Relaxed surfaces of Sn3Ti4C4Ta2 (P-6m2)

Miller indices refer to the conventional cell with roughly a = 3.2 Å, c = 21.6 Å. A slab's termination, or an adsorbate's site, needn't be the most stable one. Unless it was free, the lattice is the bulk crystal's, which may come from another functional.

A (0001) slab (4 C, 3 Sn, 2 Ta and 4 Ti atoms), relaxed in RPBE:
13
Lattice="3.2057 0 0 -1.6029 2.7762 0 0 0 33.79" pbc="T T F"
Sn 0 0 7.249
Ti 1.603 0.925 9.805
C 0 1.851 10.85
Ta 0 0 12.175
C 1.603 0.925 13.484
Ti 0 1.851 14.54
Sn 0 0 16.895
Ti 0 1.851 19.251
C 1.603 0.925 20.306
Ta 0 0 21.615
C 0 1.851 22.94
Ti 1.603 0.925 23.985
Sn 0 0 26.541

A (0001) slab with CO added as an adsorbate (17 C, 1 O, 12 Sn, 8 Ta and 16 Ti atoms), relaxed in RPBE with the first 28 atoms held:
54
Lattice="6.4115 0 0 -3.2057 5.5525 0 0 0 33.79" pbc="T T F"
Sn 0 0 5.999
Sn 3.206 0 5.999
Sn -1.603 2.776 5.999
Sn 1.603 2.776 5.999
Ti 1.603 0.925 8.555
Ti 4.809 0.925 8.555
Ti 0 3.702 8.555
Ti 3.206 3.702 8.555
C 0 1.851 9.6
C 3.206 1.851 9.6
C -1.603 4.627 9.6
C 1.603 4.627 9.6
Ta 0 0 10.925
Ta 3.206 0 10.925
Ta -1.603 2.776 10.925
Ta 1.603 2.776 10.925
C 1.603 0.925 12.234
C 4.809 0.925 12.234
C 0 3.702 12.234
C 3.206 3.702 12.234
Ti 0 1.851 13.29
Ti 3.206 1.851 13.29
Ti -1.603 4.627 13.29
Ti 1.603 4.627 13.29
Sn 0 0 15.645
Sn 3.206 0 15.645
Sn -1.603 2.776 15.645
Sn 1.603 2.776 15.645
Ti 0 1.851 18.021
Ti 3.206 1.851 18.021
Ti -1.603 4.627 18.021
Ti 1.603 4.627 18.021
C 1.603 0.925 19.07
C 4.809 0.925 19.07
C 0 3.702 19.07
C 3.206 3.702 19.07
Ta 0 0 20.38
Ta 3.206 0 20.38
Ta -1.603 2.776 20.38
Ta 1.603 2.776 20.38
C 0 1.851 21.704
C 3.206 1.851 21.705
C -1.603 4.627 21.705
C 1.603 4.627 21.705
Ti 1.603 0.926 22.746
Ti 4.809 0.925 22.745
Ti 0 3.701 22.746
Ti 3.205 3.702 22.746
Sn 0 0.001 25.297
Sn 1.603 2.776 25.311
Sn 4.808 2.776 25.297
Sn 0 5.552 25.289
C -0.085 3.081 30.082
O -0.099 4.221 30.094
